Relaxed point defects in CuCd2InS4 (I-4)

Each is one defect in a periodic cell, named by the atoms that it adds and removes. Nearby atoms may have rearranged, and its site needn't be the most stable one. Unless it was free, the lattice is the bulk crystal's, which may come from another functional.

One S vacancy (Cd12Cu6In6S23, charge +2), relaxed in r2SCAN+rVV10:
47
Lattice="2.8495 -8.5486 -5.6391 2.8495 8.5486 -5.6391 8.5486 -2.8495 5.6391" pbc="T T T"
Cd 5.653 -2.903 -8.551
In 8.87 -0.37 -8.087
Cd 5.391 3.149 -8.131
S 4.095 -4.18 -6.975
S 4.138 1.4 -6.973
S 7.146 -1.585 -6.943
Cd 5.992 -5.366 -5.961
Cu 2.889 2.826 -5.685
Cu 8.528 -2.872 -5.626
Cu 2.853 -2.789 -5.642
Cd 5.708 0.004 -5.565
Cu 8.556 2.837 -5.598
Cd 5.689 5.686 -5.585
Cd 11.412 0.036 -5.54
S 12.912 -4.125 -4.321
S 4.19 -1.553 -4.295
S 9.878 -1.552 -4.328
S 7.237 1.53 -4.293
S 4.212 4.09 -4.312
S 7.225 -4.139 -4.214
In 11.354 -2.876 -2.862
Cd 8.594 -5.752 -2.818
In 5.676 -2.819 -2.801
Cd 2.847 0.029 -2.846
Cd 8.564 -0.021 -2.783
In 5.745 2.819 -2.829
S 10.047 -9.973 -1.359
S 6.985 -7.03 -1.307
S 4.432 -4.357 -1.3
S 10.098 -4.355 -1.348
S 1.344 -1.355 -1.342
S 6.98 -1.339 -1.32
S 4.422 1.326 -1.322
S 10.14 1.347 -1.347
S 6.989 4.364 -1.348
Cu 11.046 5.407 -0.403
Cd 8.57 -2.826 -0.034
Cu 5.752 0.017 0.023
Cd 8.567 2.854 -0.039
S 10.071 -6.933 1.328
S 7.065 -4.386 1.287
S 4.367 -1.271 1.308
S 10.072 -1.284 1.301
S 7.088 1.311 1.317
In 8.517 -5.653 2.808
Cd 5.733 -2.893 2.791
In 8.571 -0.015 2.775

One S vacancy (Cd12Cu6In6S23, charge -2), relaxed in r2SCAN+rVV10:
47
Lattice="2.8495 -8.5486 -5.6391 2.8495 8.5486 -5.6391 8.5486 -2.8495 5.6391" pbc="T T T"
Cd 5.644 1.949 -9.249
Cd 5.767 -2.862 -8.288
S 7.371 -1.245 -7.203
S 4.141 1.535 -6.987
S 4.29 -4.349 -6.777
Cu 8.528 -2.629 -5.768
Cd 5.752 0.026 -5.73
Cu 2.893 -2.929 -5.576
Cu 2.875 2.865 -5.62
Cu 14.107 -2.799 -5.453
Cd 5.77 -5.963 -5.226
S 7.27 -4.005 -4.351
S 4.246 -1.508 -4.312
S 9.948 -1.545 -4.303
S 7.228 1.587 -4.316
S 4.198 4.178 -4.284
S 12.84 -4.274 -4.207
In 5.622 -8.015 -3.307
Cd 8.475 -5.659 -2.79
In 5.678 -2.892 -2.796
Cd 2.862 -0.014 -2.772
Cd 8.557 -0.002 -2.84
In 5.691 2.842 -2.83
In 11.384 -2.864 -2.75
S 4.314 -4.48 -1.529
S 10.07 -10.04 -1.312
S 6.989 -7.038 -1.297
S 10.119 -4.41 -1.274
S 7.027 -1.369 -1.329
S 4.441 1.345 -1.318
S 10.089 1.367 -1.32
S 6.962 4.374 -1.333
S 1.25 -1.25 -1.201
Cu 5.673 -5.595 -0.066
Cd 2.905 -2.943 -0.115
Cd 8.559 -2.87 0.042
Cu 5.716 -0.047 0.04
Cd 8.474 2.824 0.011
Cd 8.581 -8.427 0.054
S 4.264 -1.322 1.27
S 7.035 -4.388 1.382
S 10.064 -1.284 1.363
S 7.036 1.268 1.421
S 10.132 -7.013 1.49
Cd 5.634 -2.767 2.8
In 8.594 -5.663 2.869
In 8.599 0.014 2.914

One S vacancy (Cd12Cu6In6S23, charge +1, atomic moments summing to 0.7 μB), loosely relaxed in r2SCAN+rVV10:
47
Lattice="2.8495 -8.5486 -5.6391 2.8495 8.5486 -5.6391 8.5486 -2.8495 5.6391" pbc="T T T"
Cd 5.75 -2.875 -8.425
Cd 5.647 2.907 -8.323
S 7.312 -1.451 -7.052
S 4.188 1.419 -6.962
S 4.146 -4.222 -6.936
Cd 5.877 -5.571 -5.764
Cu 8.529 -2.814 -5.672
Cu 2.899 2.811 -5.672
Cu 2.865 -2.848 -5.598
Cd 5.771 -0.075 -5.622
Cd 11.348 0.001 -5.647
Cd 5.736 5.713 -5.557
S 12.92 -4.177 -4.265
S 7.241 -4.115 -4.268
S 4.219 -1.566 -4.287
S 9.894 -1.571 -4.301
S 7.232 1.543 -4.311
S 4.21 4.113 -4.307
In 5.434 -8.238 -3
Cd 8.566 -5.738 -2.78
In 11.385 -2.873 -2.821
In 5.708 -2.833 -2.79
Cd 2.864 0.007 -2.836
Cd 8.553 -0.014 -2.8
In 5.723 2.819 -2.835
S 10.099 -10.014 -1.335
S 6.969 -7.04 -1.341
S 10.126 -4.373 -1.313
S 4.431 -4.346 -1.303
S 1.344 -1.381 -1.347
S 7.003 -1.349 -1.301
S 4.436 1.304 -1.309
S 10.135 1.326 -1.337
S 6.983 4.344 -1.336
Cu 11.099 5.39 -0.302
Cu 5.76 -5.687 0.023
Cd 8.557 -2.871 0.006
Cd 8.567 2.84 -0.023
Cu 5.713 -0.05 0.071
S 10.076 -7.042 1.335
S 10.078 -1.303 1.311
S 7.075 1.3 1.336
S 7.033 -4.362 1.381
S 4.257 -1.181 1.386
In 8.549 -5.713 2.804
Cd 5.621 -2.77 2.815
In 8.582 -0.011 2.793

One S vacancy (Cd12Cu6In6S23, charge -1, atomic moments summing to 0.6 μB), relaxed in r2SCAN+rVV10:
47
Lattice="2.8495 -8.5486 -5.6391 2.8495 8.5486 -5.6391 8.5486 -2.8495 5.6391" pbc="T T T"
Cd 5.782 -2.872 -8.346
S 4.343 1.598 -7.144
S 7.316 -1.435 -6.978
S 4.205 -4.245 -6.93
Cu 2.891 -2.848 -5.665
Cd 5.729 0.024 -5.672
Cu 2.964 2.818 -5.728
Cu 8.507 -2.85 -5.628
Cu 8.54 2.867 -5.628
Cd 5.766 5.66 -5.566
Cd 5.285 -5.912 -5.152
S 7.155 -4.191 -4.329
S 12.942 -4.174 -4.251
S 9.912 -1.556 -4.313
S 4.219 -1.516 -4.298
S 4.204 4.119 -4.279
S 7.16 1.597 -4.242
Cd 3.23 -5.853 -3.214
In 5.466 -8.316 -3.084
Cd 8.527 -5.685 -2.781
In 5.714 -2.867 -2.817
In 11.452 -2.782 -2.812
Cd 2.901 0.043 -2.781
Cd 8.547 0.004 -2.835
Cd 8.525 5.707 -2.805
In 5.622 2.819 -2.698
S 4.382 -4.364 -1.362
S 10.11 -9.998 -1.348
S 6.963 -7.049 -1.34
S 10.151 -4.307 -1.347
S 1.356 -1.391 -1.334
S 6.987 -1.324 -1.329
S 10.126 1.339 -1.34
S 7.002 4.335 -1.293
S 4.248 1.436 -1.148
Cu 11.096 5.398 -0.315
Cd 8.522 -8.487 -0.008
Cd 8.553 -2.839 0.001
Cu 5.644 0.009 0.003
Cd 8.57 2.829 0.027
S 10.092 -6.994 1.324
S 10.113 -1.286 1.294
S 7.066 -4.394 1.357
S 4.36 -1.295 1.37
S 7.051 1.289 1.35
In 8.589 -5.731 2.799
In 8.622 0.029 2.802

One In vacancy (Cd12Cu6In5S24, charge -3), relaxed in r2SCAN+rVV10:
47
Lattice="2.8495 -8.5486 -5.6391 2.8495 8.5486 -5.6391 8.5486 -2.8495 5.6391" pbc="T T T"
Cd 5.794 -2.974 -8.539
In 8.542 -0.047 -8.466
Cd 5.703 2.844 -8.423
S 7.214 -1.489 -6.965
S 4.113 1.513 -6.955
S 4.153 -4.207 -6.95
Cd 5.82 -5.786 -5.752
Cu 8.619 -2.868 -5.693
Cu 2.855 -2.836 -5.631
Cd 11.389 -0.028 -5.648
Cu 8.511 2.786 -5.611
Cu 2.877 2.941 -5.568
Cu 2.868 8.52 -5.626
Cd 5.792 0.121 -5.543
Cd 5.596 5.595 -5.51
S 4.213 -7.234 -4.302
S 12.898 -4.185 -4.29
S 7.186 -4.118 -4.317
S 4.199 -1.517 -4.32
S 9.879 -1.534 -4.274
S 7.111 1.702 -4.232
S 4.293 4.006 -4.193
Cd 8.551 -5.707 -2.885
Cd 8.432 0.137 -2.905
In 5.685 -2.828 -2.829
In 11.423 -2.84 -2.836
In 11.37 2.858 -2.794
Cd 2.974 0.09 -2.712
Cd 8.413 5.581 -2.728
S 10.101 -10.08 -1.351
S 7.008 -7.053 -1.368
S 10.092 -4.348 -1.358
S 1.331 -1.36 -1.35
S 4.544 1.453 -1.436
S 6.847 4.249 -1.417
S 4.406 -4.323 -1.335
S 6.989 -1.339 -1.334
S 10.075 1.347 -1.331
Cd 8.447 2.943 -0.115
Cd 8.538 -2.833 0.005
Cu 5.606 0.06 -0.036
S 10.034 -6.996 1.342
S 7.047 -4.403 1.321
S 4.359 -1.323 1.331
S 10.059 -1.314 1.342
S 7.075 1.268 1.321
In 8.57 -0.004 2.826

One In vacancy (Cd12Cu6In5S24, charge -2, atomic moments summing to 0.8 μB), relaxed in r2SCAN+rVV10:
47
Lattice="2.8495 -8.5486 -5.6391 2.8495 8.5486 -5.6391 8.5486 -2.8495 5.6391" pbc="T T T"
Cd 5.781 -2.974 -8.515
In 8.539 -0.038 -8.466
Cd 5.71 2.845 -8.437
S 7.217 -1.489 -6.962
S 4.117 1.505 -6.971
S 4.157 -4.22 -6.945
Cd 5.826 -5.803 -5.751
Cu 8.622 -2.86 -5.702
Cu 2.859 -2.843 -5.635
Cd 11.397 -0.022 -5.643
Cu 8.501 2.793 -5.628
Cu 2.882 2.938 -5.587
Cu 2.86 8.515 -5.631
Cd 5.779 0.123 -5.536
Cd 5.618 5.6 -5.519
S 4.212 -7.243 -4.307
S 12.903 -4.188 -4.285
S 7.192 -4.126 -4.323
S 4.196 -1.517 -4.324
S 9.877 -1.538 -4.276
S 7.136 1.699 -4.237
S 4.276 4.014 -4.215
Cd 8.545 -5.705 -2.87
Cd 8.444 0.125 -2.881
In 11.413 -2.859 -2.83
In 5.69 -2.821 -2.846
In 11.381 2.863 -2.792
Cd 2.97 0.086 -2.712
Cd 8.426 5.59 -2.727
S 4.559 1.459 -1.462
S 6.999 -7.053 -1.354
S 4.412 -4.314 -1.35
S 6.843 4.257 -1.424
S 10.101 -10.078 -1.345
S 10.087 -4.354 -1.346
S 1.335 -1.361 -1.337
S 6.982 -1.333 -1.333
S 10.075 1.359 -1.312
Cd 8.435 2.951 -0.092
Cd 8.533 -2.837 0.012
Cu 5.594 0.057 -0.049
S 10.037 -6.992 1.346
S 7.042 -4.405 1.332
S 4.358 -1.318 1.337
S 10.059 -1.312 1.341
S 7.06 1.267 1.324
In 8.565 -0.005 2.826

One interstitial S atom (Cd12Cu6In6S25, charge -2), loosely relaxed in r2SCAN+rVV10:
49
Lattice="2.8495 -8.5486 -5.6391 2.8495 8.5486 -5.6391 8.5486 -2.8495 5.6391" pbc="T T T"
Cd 5.55 -2.752 -8.495
Cd 5.693 2.726 -8.493
In 8.606 -0.043 -8.427
S 7.29 -1.534 -6.953
S 4.147 1.46 -6.958
S 4.35 -4.289 -6.733
Cd 5.745 -0.006 -5.662
Cd 5.569 5.581 -5.729
Cd 6.033 -5.718 -5.62
Cu 2.899 -2.852 -5.641
Cu 8.602 -2.83 -5.608
Cd 11.459 -0.063 -5.569
S 13.347 -3.723 -4.405
S 4.463 -7.138 -4.284
S 4.275 -1.571 -4.308
S 7.25 1.532 -4.304
S 4.119 4.126 -4.274
S 7.408 -4.18 -4.205
S 9.997 -1.633 -4.244
S 11.299 -5.624 -3.268
Cd 2.784 0.041 -3.039
In 5.71 -2.99 -2.892
In 5.706 2.848 -2.874
In 11.501 -3.092 -2.802
Cd 8.583 -0.087 -2.83
Cd 8.781 -5.757 -2.723
S 6.939 -1.441 -1.456
S 1.355 -1.322 -1.453
S 4.391 1.25 -1.512
S 10.211 -9.912 -1.394
S 4.39 -4.423 -1.361
S 7.087 -7.092 -1.304
S 10.089 1.345 -1.349
S 6.984 4.33 -1.348
S 10.023 -4.123 -0.93
Cu 5.372 -0.378 -0.235
Cu 0.328 0.297 -0.171
Cd 8.286 2.59 -0.054
Cu 5.741 -5.736 -0.033
Cu 11.399 -0.026 -0.029
Cd 8.386 -2.671 0.201
S 6.601 0.85 1.113
S 4.194 -1.522 1.337
S 10.083 -7.001 1.374
S 6.96 -4.409 1.393
S 9.957 -1.102 1.38
In 8.528 -5.697 2.802
In 8.467 0.356 2.779
Cd 5.744 -2.788 2.925

One interstitial S atom (Cd12Cu6In6S25, charge -1, atomic moments summing to 0.7 μB), loosely relaxed in r2SCAN+rVV10:
49
Lattice="2.8495 -8.5486 -5.6391 2.8495 8.5486 -5.6391 8.5486 -2.8495 5.6391" pbc="T T T"
S 5.023 -0.684 -9.636
Cd 5.666 2.703 -8.455
In 8.575 -0.026 -8.416
Cd 5.673 -2.836 -8.348
S 7.349 -1.519 -6.869
S 4.104 1.508 -6.87
S 4.281 -4.274 -6.7
Cd 5.707 -0.021 -5.665
Cd 5.58 5.606 -5.722
Cd 6.01 -5.696 -5.603
Cu 2.86 -2.882 -5.564
Cu 8.652 -2.881 -5.604
Cd 11.436 -0.033 -5.618
S 4.427 -7.138 -4.31
S 10.043 -1.665 -4.278
S 4.228 -1.56 -4.277
S 7.242 1.518 -4.333
S 4.094 4.156 -4.292
S 7.379 -4.146 -4.201
S 11.648 -5.564 -3.64
In 5.679 2.839 -2.951
In 5.686 -2.96 -2.856
Cd 8.564 -0.147 -2.917
Cd 2.761 0.018 -2.932
Cd 8.812 -5.731 -2.78
In 11.342 2.828 -2.844
In 11.48 -3.017 -2.742
S 4.403 1.29 -1.483
S 10.185 -9.91 -1.422
S 4.368 -4.413 -1.356
S 1.272 -1.352 -1.406
S 6.956 -1.418 -1.411
S 10.063 1.267 -1.416
S 6.956 4.332 -1.432
S 7.072 -7.056 -1.337
S 10.052 -4.265 -1.066
Cd 8.147 2.454 -0.301
Cu 5.398 -0.307 -0.185
Cu 0.206 0.27 -0.144
Cu 5.729 -5.734 -0.045
Cu 11.323 0.003 0.021
Cd 8.446 -2.761 0.123
S 6.63 0.938 1.215
S 4.195 -1.475 1.339
S 10.053 -7.035 1.4
S 6.975 -4.412 1.356
S 9.947 -1.18 1.384
In 8.557 0.364 2.774
Cd 5.752 -2.787 2.867

One interstitial Cd atom (Cd13Cu6In6S24, charge +2), relaxed in r2SCAN+rVV10:
49
Lattice="2.8495 -8.5486 -5.6391 2.8495 8.5486 -5.6391 8.5486 -2.8495 5.6391" pbc="T T T"
In 8.554 -0.011 -8.451
Cd 5.916 -2.864 -8.419
S 4.197 -4.341 -6.971
S 7.271 -1.451 -6.918
S 4.207 1.602 -6.93
Cu 8.554 -2.814 -5.625
Cd 5.692 0.031 -5.609
Cu 2.858 2.872 -5.604
Cd 5.782 -5.821 -5.517
S 4.192 -1.567 -4.363
S 4.164 -7.287 -4.276
S 7.183 -4.097 -4.339
S 12.871 -4.133 -4.254
S 9.879 -1.496 -4.349
S 7.201 1.589 -4.319
S 4.229 4.154 -4.334
Cd 11.391 -5.719 -2.918
Cd 8.53 0.034 -2.854
Cd 8.336 -5.672 -2.799
Cd 2.887 -5.633 -2.836
In 5.678 -2.815 -2.836
In 11.407 -2.571 -2.804
Cd 2.867 -0.071 -2.821
In 5.682 2.83 -2.843
Cd 8.494 5.653 -2.836
S 6.997 -1.318 -1.368
S 4.394 1.335 -1.361
S 10.154 1.308 -1.373
S 10.033 -10.158 -1.271
S 6.949 -7.056 -1.295
S 4.427 -4.316 -1.347
S 10.056 -4.216 -1.349
S 1.303 -1.379 -1.329
S 6.919 4.362 -1.335
Cd 8.55 2.833 -0.288
Cu 11.394 -5.694 -0.063
Cu 5.658 -0.023 -0.053
Cd 8.563 -8.511 -0.016
Cu 5.675 -5.662 -0.005
Cd 2.895 -2.832 -0.005
Cu 0.058 -0.02 -0.019
Cd 8.41 -2.786 0.088
S 10.072 -6.981 1.29
S 10.101 -1.352 1.299
S 4.372 -1.274 1.346
S 7.029 -4.434 1.351
S 7.068 1.235 1.378
In 8.586 -5.704 2.792
In 8.559 -0.292 2.858

One interstitial Cd atom (Cd13Cu6In6S24, charge +1, atomic moments summing to 0.6 μB), relaxed in r2SCAN+rVV10:
49
Lattice="2.8495 -8.5486 -5.6391 2.8495 8.5486 -5.6391 8.5486 -2.8495 5.6391" pbc="T T T"
Cd 5.863 -2.861 -8.424
In 8.551 -0.019 -8.438
S 4.225 -4.354 -6.914
S 7.271 -1.476 -6.916
S 4.196 1.598 -6.943
Cu 8.577 -2.817 -5.612
Cd 5.692 0.028 -5.633
Cu 2.844 2.876 -5.613
Cd 5.816 -5.806 -5.511
S 4.198 -1.561 -4.363
S 4.196 -7.274 -4.271
S 7.215 -4.095 -4.309
S 12.906 -4.106 -4.312
S 9.891 -1.485 -4.337
S 7.195 1.584 -4.327
S 4.216 4.157 -4.332
Cd 11.405 -5.725 -2.901
Cd 8.526 0.033 -2.852
Cd 8.383 -5.689 -2.793
Cd 2.882 -5.642 -2.843
In 5.68 -2.821 -2.844
In 11.418 -2.623 -2.818
Cd 2.852 -0.058 -2.844
In 5.674 2.829 -2.846
Cd 8.497 5.66 -2.815
S 4.425 -4.32 -1.35
S 6.986 -1.321 -1.374
S 4.387 1.324 -1.375
S 10.139 1.319 -1.376
S 10.047 -10.153 -1.27
S 6.954 -7.055 -1.293
S 10.042 -4.203 -1.308
S 1.312 -1.376 -1.34
S 6.915 4.356 -1.341
Cd 8.535 2.831 -0.236
Cu 11.399 -5.693 -0.067
Cu 5.63 -0.049 -0.059
Cd 8.572 -8.516 -0.021
Cu 5.681 -5.659 -0.004
Cd 2.883 -2.844 -0.007
Cu 0.084 0.002 -0.024
Cd 8.411 -2.78 0.086
S 10.073 -6.978 1.29
S 10.088 -1.336 1.296
S 7.016 1.229 1.335
S 7.021 -4.423 1.361
S 4.353 -1.296 1.351
In 8.579 -5.704 2.791
In 8.544 -0.239 2.849

One interstitial In atom (Cd12Cu6In7S24, charge +3), relaxed in r2SCAN+rVV10:
49
Lattice="2.8495 -8.5486 -5.6391 2.8495 8.5486 -5.6391 8.5486 -2.8495 5.6391" pbc="T T T"
Cd 5.696 2.851 -8.448
Cd 6.14 -2.671 -8.2
S 4.138 -4.307 -7.161
S 4.082 1.536 -6.959
S 7.377 -1.217 -6.774
Cu 2.913 -2.964 -5.752
Cd 5.672 -5.793 -5.661
Cd 11.287 0.035 -5.566
Cu 2.838 8.368 -5.554
Cu 8.463 -2.799 -5.524
Cd 5.609 0.115 -5.522
S 4.219 -1.652 -4.387
S 4.119 -7.292 -4.319
S 7.17 -4.23 -4.35
S 7.236 1.617 -4.302
S 4.156 4.232 -4.346
S 12.892 -4.356 -4.249
S 9.901 -1.604 -4.246
Cd 8.636 -5.713 -2.905
Cd 2.953 -0.107 -2.851
Cd 8.458 -0.065 -2.859
In 5.622 2.784 -2.88
In 5.753 -8.424 -2.842
In 5.699 -2.925 -2.85
In 11.376 -2.892 -2.767
S 6.705 4.547 -1.505
S 7.076 -6.974 -1.371
S 6.981 -1.412 -1.36
S 1.296 -1.333 -1.369
S 10.028 1.429 -1.403
S 4.397 -4.373 -1.326
S 10.125 -4.418 -1.333
S 4.428 1.299 -1.344
S 9.862 -10.314 -1.109
Cd 8.421 3.207 -0.51
Cd 8.523 -2.926 -0.08
Cd 2.922 -2.766 -0.088
Cu 5.744 -5.688 -0.038
Cu 5.819 0.025 -0.014
Cu 11.275 -0.024 -0.032
S 10.095 -7.037 1.274
S 7.049 -4.418 1.332
S 4.364 -1.188 1.286
S 7.268 1.209 1.319
S 9.976 -1.368 1.411
In 9.876 1.544 1.447
In 8.65 -5.675 2.724
Cd 5.611 -2.854 2.672
In 8.305 -0.421 3.063

One interstitial In atom (Cd12Cu6In7S24, charge +1), loosely relaxed in r2SCAN+rVV10:
49
Lattice="2.8495 -8.5486 -5.6391 2.8495 8.5486 -5.6391 8.5486 -2.8495 5.6391" pbc="T T T"
Cd 5.711 -2.692 -8.19
S 4.279 1.391 -7.092
S 7.326 -1.429 -6.889
S 4.112 -4.238 -6.831
Cu 3.074 2.572 -5.708
Cd 5.724 -5.722 -5.589
Cu 8.533 -2.873 -5.591
Cu 2.858 -2.842 -5.586
Cd 5.716 0.005 -5.558
Cd 11.36 0 -5.62
S 4.308 4.117 -4.351
S 4.206 -7.292 -4.336
S 7.205 -4.155 -4.283
S 12.882 -4.093 -4.335
S 4.203 -1.55 -4.292
S 9.89 -1.582 -4.312
S 7.246 1.555 -4.306
Cd 2.894 -5.684 -2.904
In 5.715 -8.534 -2.843
Cd 8.495 -5.697 -2.758
In 5.696 -2.861 -2.827
In 11.363 -2.87 -2.833
Cd 2.842 -0.058 -2.784
Cd 8.498 -0.084 -2.85
In 5.707 2.76 -2.837
S 10.09 1.339 -1.482
S 6.877 4.449 -1.463
S 4.395 -4.363 -1.373
S 4.371 1.344 -1.353
S 10.025 -10.088 -1.326
S 6.963 -7.062 -1.31
S 10.122 -4.379 -1.337
S 1.242 -1.359 -1.336
S 6.956 -1.352 -1.328
Cd 8.517 -2.894 -0.081
Cd 2.866 -2.83 -0.092
Cu 11.367 -11.373 -0.016
Cu 5.676 -5.683 -0.031
Cu 5.643 -0.002 -0.021
Cd 8.227 3.038 -0.027
In 10.178 1.43 1.147
S 10.043 -7.004 1.303
S 7.033 -4.413 1.286
S 10.02 -1.418 1.334
S 4.309 -1.308 1.302
S 6.891 1.284 1.346
In 8.564 -5.676 2.746
Cd 5.701 -2.849 2.724
In 8.433 -0.022 2.906

One interstitial In atom (Cd12Cu6In7S24, charge +2, atomic moments summing to 0.8 μB), relaxed in r2SCAN+rVV10:
49
Lattice="2.8495 -8.5486 -5.6391 2.8495 8.5486 -5.6391 8.5486 -2.8495 5.6391" pbc="T T T"
Cd 6.028 -2.711 -8.236
S 4.121 -4.31 -7.052
S 4.115 1.526 -6.975
S 7.338 -1.281 -6.82
Cu 2.916 -2.928 -5.717
Cd 5.693 -5.763 -5.646
Cd 11.312 0.023 -5.573
Cu 2.865 8.443 -5.579
Cu 8.472 -2.799 -5.55
Cd 5.62 0.09 -5.548
S 4.213 -1.622 -4.355
S 4.162 -7.277 -4.312
S 7.19 -4.205 -4.331
S 12.903 -4.209 -4.251
S 9.89 -1.59 -4.265
S 7.235 1.588 -4.319
S 4.239 4.186 -4.329
Cd 8.608 -5.719 -2.869
Cd 8.469 -0.062 -2.86
In 5.666 2.77 -2.862
In 5.742 -8.467 -2.838
Cd 2.85 -5.699 -2.828
In 5.703 -2.905 -2.845
In 11.378 -2.864 -2.783
Cd 2.91 -0.094 -2.829
S 10.059 1.398 -1.461
S 6.761 4.504 -1.464
S 7.049 -7.009 -1.356
S 1.283 -1.358 -1.36
S 6.969 -1.388 -1.35
S 4.404 -4.376 -1.347
S 10.128 -4.401 -1.339
S 4.41 1.309 -1.348
S 9.901 -10.27 -1.157
Cd 8.448 3.153 -0.414
Cd 8.525 -2.912 -0.086
Cd 2.9 -2.812 -0.084
Cu 5.732 -5.696 -0.038
Cu 5.752 0.013 -0.007
Cu 11.347 -0.041 -0.033
S 10.094 -7.021 1.272
S 7.039 -4.407 1.311
S 4.33 -1.241 1.293
S 7.136 1.218 1.332
S 9.983 -1.393 1.389
In 9.896 1.538 1.406
In 8.622 -5.677 2.711
Cd 5.622 -2.862 2.693
In 8.323 -0.341 3.019

S in place of one Cu atom (Cd12Cu5In6S25, charge +1), loosely relaxed in r2SCAN+rVV10:
48
Lattice="2.8495 -8.5486 -5.6391 2.8495 8.5486 -5.6391 8.5486 -2.8495 5.6391" pbc="T T T"
In 8.67 -0.164 -8.403
Cd 5.868 -3.007 -8.35
Cd 5.601 2.995 -8.312
S 4.121 -4.223 -7.009
S 7.289 -1.53 -6.914
S 4.149 1.502 -6.912
Cd 5.669 -5.748 -5.721
Cu 8.543 2.806 -5.659
Cu 8.555 -2.919 -5.591
Cd 5.715 -0.007 -5.62
Cd 11.345 0.019 -5.642
Cu 2.862 2.883 -5.609
S 13.807 -2.418 -5.025
S 4.221 -1.594 -4.358
S 7.152 -4.218 -4.335
S 9.896 -1.581 -4.308
S 7.22 1.535 -4.306
S 4.271 4.14 -4.334
S 4.183 -7.222 -4.06
S 12.918 -4.156 -4.076
Cd 8.559 -5.726 -2.862
Cd 2.851 -0.07 -2.869
In 5.71 -2.857 -2.845
Cd 8.567 -0.002 -2.814
In 5.718 2.812 -2.823
In 11.295 -2.773 -2.681
S 9.902 -9.893 -1.601
S 6.967 -7.043 -1.386
S 1.298 -1.372 -1.413
S 7.002 -1.352 -1.361
S 4.387 1.318 -1.369
S 10.17 1.345 -1.375
S 7.001 4.364 -1.362
S 10.058 -4.383 -1.316
S 4.448 -4.329 -1.309
Cd 8.627 2.882 -0.153
Cd 2.833 -2.809 -0.09
Cu 11.4 -5.709 -0.026
Cd 8.517 -2.848 0.007
Cu 5.761 0.054 -0.033
S 4.372 -1.277 1.23
S 7.118 1.392 1.231
S 10.066 -7.033 1.271
S 7.06 -4.468 1.282
S 10.078 -1.315 1.292
Cd 5.651 -2.931 2.668
In 8.576 0.029 2.685
In 8.609 -5.701 2.759

S in place of one Cd atom (Cd11Cu6In6S25, charge +1, atomic moments summing to 0.9 μB), loosely relaxed in r2SCAN+rVV10:
48
Lattice="2.8495 -8.5486 -5.6391 2.8495 8.5486 -5.6391 8.5486 -2.8495 5.6391" pbc="T T T"
Cu 5.712 -0.026 -11.225
In 8.566 -0.09 -8.404
Cd 5.795 2.786 -8.38
Cd 5.789 -2.841 -8.325
S 4.144 -4.254 -6.993
S 7.363 -1.554 -6.886
S 4.143 1.509 -6.761
Cu 8.651 -2.897 -5.657
Cd 5.696 -5.752 -5.642
Cd 11.427 -0.055 -5.633
S 5.203 0.453 -5.232
S 7.229 1.697 -4.46
S 4.014 -1.616 -4.395
S 4.228 -7.305 -4.259
S 7.204 -4.164 -4.333
S 4.174 4.184 -4.329
S 12.95 -4.19 -4.238
S 9.975 -1.61 -4.229
In 5.675 -2.781 -2.952
Cd 8.49 0.036 -2.973
Cd 2.799 0.017 -2.855
In 5.693 2.878 -2.879
Cd 8.54 -5.71 -2.837
In 11.44 -2.954 -2.743
S 4.461 -4.279 -1.378
S 6.955 -1.282 -1.445
S 10.054 1.34 -1.428
S 4.401 1.357 -1.407
S 7.053 4.311 -1.362
S 10.131 -10.094 -1.322
S 7.047 -7.092 -1.334
S 10.071 -4.391 -1.292
S 1.29 -1.345 -1.328
Cu 5.793 -5.658 -0.081
Cd 8.494 -2.781 -0.09
Cu 11.337 -5.86 0
Cd 2.87 -2.833 -0.004
Cu 5.678 0.04 -0.044
Cu 11.32 0.093 -0.008
Cd 8.6 2.821 0.032
S 7.093 -4.391 1.296
S 4.39 -1.288 1.309
S 10.006 -1.281 1.286
S 7.04 1.291 1.313
S 10.06 -7.113 1.424
In 8.571 -5.687 2.804
Cd 5.728 -2.853 2.786
In 8.525 -0.019 2.805

S in place of one In atom (Cd12Cu6In5S25, charge +1), loosely relaxed in r2SCAN+rVV10:
48
Lattice="2.8495 -8.5486 -5.6391 2.8495 8.5486 -5.6391 8.5486 -2.8495 5.6391" pbc="T T T"
Cd 5.708 -2.893 -8.484
S 4.147 -4.215 -6.982
S 7.233 -1.487 -6.989
S 4.143 1.507 -7.004
Cu 8.552 -2.88 -5.692
Cu 14.218 -2.848 -5.65
Cd 5.674 0.016 -5.651
Cd 5.714 -5.672 -5.636
Cu 2.883 -2.849 -5.631
Cd 11.4 -0.004 -5.626
Cu 8.508 2.816 -5.593
Cu 2.87 2.896 -5.625
S 4.2 -7.25 -4.351
S 7.218 -4.151 -4.289
S 12.894 -4.162 -4.319
S 4.221 -1.553 -4.295
S 9.883 -1.588 -4.332
S 7.161 1.608 -4.255
S 4.239 4.121 -4.344
Cd 2.859 -5.698 -2.85
In 5.671 -8.527 -2.83
Cd 8.527 -5.697 -2.752
In 5.714 -2.854 -2.812
In 11.396 -2.874 -2.826
Cd 2.888 0.024 -2.832
Cd 8.568 -0.012 -2.807
S 5.712 2.801 -2.795
Cd 8.492 5.679 -2.846
S 4.528 1.404 -1.353
S 6.887 4.267 -1.366
S 10.047 -10.079 -1.347
S 6.955 -7.066 -1.296
S 4.407 -4.357 -1.346
S 10.114 -4.352 -1.309
S 1.32 -1.313 -1.332
S 6.999 -1.344 -1.322
S 10.11 1.372 -1.338
Cd 8.554 -2.854 0.017
Cd 2.873 -2.838 -0.028
Cu 5.7 0.041 0.007
Cd 8.531 2.825 0.023
S 10.054 -6.986 1.322
S 7.041 -4.411 1.347
S 4.335 -1.258 1.322
S 10.056 -1.283 1.339
S 7.033 1.31 1.386
In 8.585 -5.677 2.823
In 8.531 -0.032 2.839
